Relaxed structures: Na(110) on TaN-ended Ta2N(−12−11) (ε-Fe2N structure)

The metal film is strained to fit the substrate, and the learned potential PET-MAD placed it. DFT then relaxed the substrate's upper half and the film's two nearest planes, with the rest of the film rigid.

The strained film alone (32 Na atoms), relaxed in r2SCAN+rVV10:
32
Lattice="7.2167 0 0 -2.8489 14.1494 0 0 0 30.8231" pbc="T T F"
Na 1.745 0.249 16.312
Na 5.357 0.167 16.302
Na -0.046 3.632 16.417
Na 3.556 3.559 16.382
Na 4.154 7.246 16.378
Na 0.539 7.338 16.413
Na 2.477 10.646 16.396
Na -1.127 10.75 16.363
Na 0.367 12.607 19.204
Na 3.974 12.595 19.212
Na 4.936 1.987 19.327
Na -0.926 5.581 19.294
Na 2.676 5.553 19.253
Na 5.079 9.075 19.317
Na 1.323 1.981 19.353
Na 1.471 9.071 19.377
Na 0.351 0.165 22.296
Na 3.959 0.165 22.296
Na 2.345 3.703 22.296
Na 5.953 3.703 22.296
Na 0.731 7.24 22.296
Na 4.339 7.24 22.296
Na -0.883 10.777 22.296
Na 2.725 10.777 22.296
Na 1.348 1.934 25.273
Na 4.956 1.934 25.273
Na -0.266 5.471 25.273
Na 3.342 5.471 25.273
Na 1.728 9.009 25.273
Na 5.336 9.009 25.273
Na 0.114 12.546 25.273
Na 3.722 12.546 25.273

The substrate's slab alone (24 N and 48 Ta atoms), relaxed in r2SCAN+rVV10:
72
Lattice="7.2167 0 0 -2.8489 14.1494 0 0 0 30.8231" pbc="T T F"
N 6.69 0.43 5.5
N 5.266 7.505 5.5
N -0.261 4.167 6.297
Ta -0.525 6.339 6.347
N 1.656 6.509 6.298
N -1.685 11.241 6.297
Ta -1.95 13.413 6.347
N 0.232 13.583 6.298
Ta 2.795 1.505 6.499
Ta 4.869 4.039 6.504
Ta 1.37 8.58 6.499
Ta 3.445 11.113 6.504
Ta -0.062 2.023 6.606
Ta 3.796 6.739 6.606
Ta -1.487 9.098 6.606
Ta 2.372 13.814 6.606
Ta 1.805 4.431 6.736
Ta 0.38 11.505 6.736
N 3.317 3.191 7.622
N 1.892 10.266 7.622
Ta 4.836 1.95 8.574
Ta -0.414 4.303 8.619
Ta 1.492 6.631 8.619
Ta 3.411 9.024 8.574
Ta -1.838 11.378 8.619
Ta 0.067 13.706 8.619
N -0.253 2.177 8.788
N 3.608 6.893 8.788
N -1.678 9.251 8.788
N 2.184 13.968 8.788
Ta 7.17 0.038 8.975
Ta 1.884 2.397 8.974
Ta 3.814 4.754 8.974
Ta 5.746 7.113 8.975
Ta 0.46 9.472 8.974
Ta 2.39 11.829 8.974
N 0.001 5.907 9.959
N -1.424 12.982 9.959
Ta -0.457 2.344 10.932
Ta 1.467 4.707 10.914
Ta 3.403 7.059 10.931
Ta -1.881 9.418 10.932
Ta 0.042 11.781 10.914
Ta 1.978 14.133 10.931
N 1.685 2.59 11.16
N 3.584 4.91 11.16
N 0.261 9.665 11.16
N 2.16 11.985 11.16
Ta 1.853 0.436 11.288
Ta 3.825 2.776 11.315
Ta 5.729 5.171 11.288
Ta 0.428 7.511 11.288
Ta 2.401 9.85 11.315
Ta 4.305 12.246 11.288
N 5.332 1.541 12.314
N 3.908 8.616 12.314
Ta 6.848 0.3 13.179
Ta 1.475 2.693 13.248
Ta 3.443 5.096 13.248
Ta 5.424 7.375 13.179
Ta 0.051 9.767 13.248
Ta 2.018 12.17 13.248
Ta 3.791 0.716 13.467
Ta 5.837 3.216 13.465
Ta 0.529 5.474 13.455
Ta 2.366 7.79 13.467
Ta 4.413 10.291 13.465
Ta -0.896 12.549 13.455
N 1.712 0.566 13.632
N 5.575 5.284 13.633
N 0.287 7.64 13.632
N 4.15 12.359 13.633

The strained film alone (32 Na atoms), relaxed in r2SCAN+rVV10:
32
Lattice="7.2167 0 0 -2.8489 14.1494 0 0 0 30.8231" pbc="T T F"
Na 0.357 0.123 15.845
Na 3.965 0.123 15.845
Na 2.351 3.66 15.845
Na 5.959 3.66 15.845
Na 0.737 7.197 15.845
Na 4.345 7.197 15.845
Na -0.878 10.735 15.845
Na 2.731 10.735 15.845
Na 1.354 1.891 18.821
Na 4.962 1.891 18.821
Na -0.26 5.429 18.821
Na 3.348 5.429 18.821
Na 1.734 8.966 18.821
Na 5.342 8.966 18.821
Na 0.119 12.504 18.821
Na 3.728 12.504 18.821
Na 0.357 0.123 21.797
Na 3.965 0.123 21.797
Na 2.351 3.66 21.797
Na 5.959 3.66 21.797
Na 0.737 7.197 21.797
Na 4.345 7.197 21.797
Na -0.878 10.735 21.797
Na 2.731 10.735 21.797
Na 1.354 1.891 24.774
Na 4.962 1.891 24.774
Na -0.26 5.429 24.774
Na 3.348 5.429 24.774
Na 1.734 8.966 24.774
Na 5.342 8.966 24.774
Na 0.119 12.504 24.774
Na 3.728 12.504 24.774
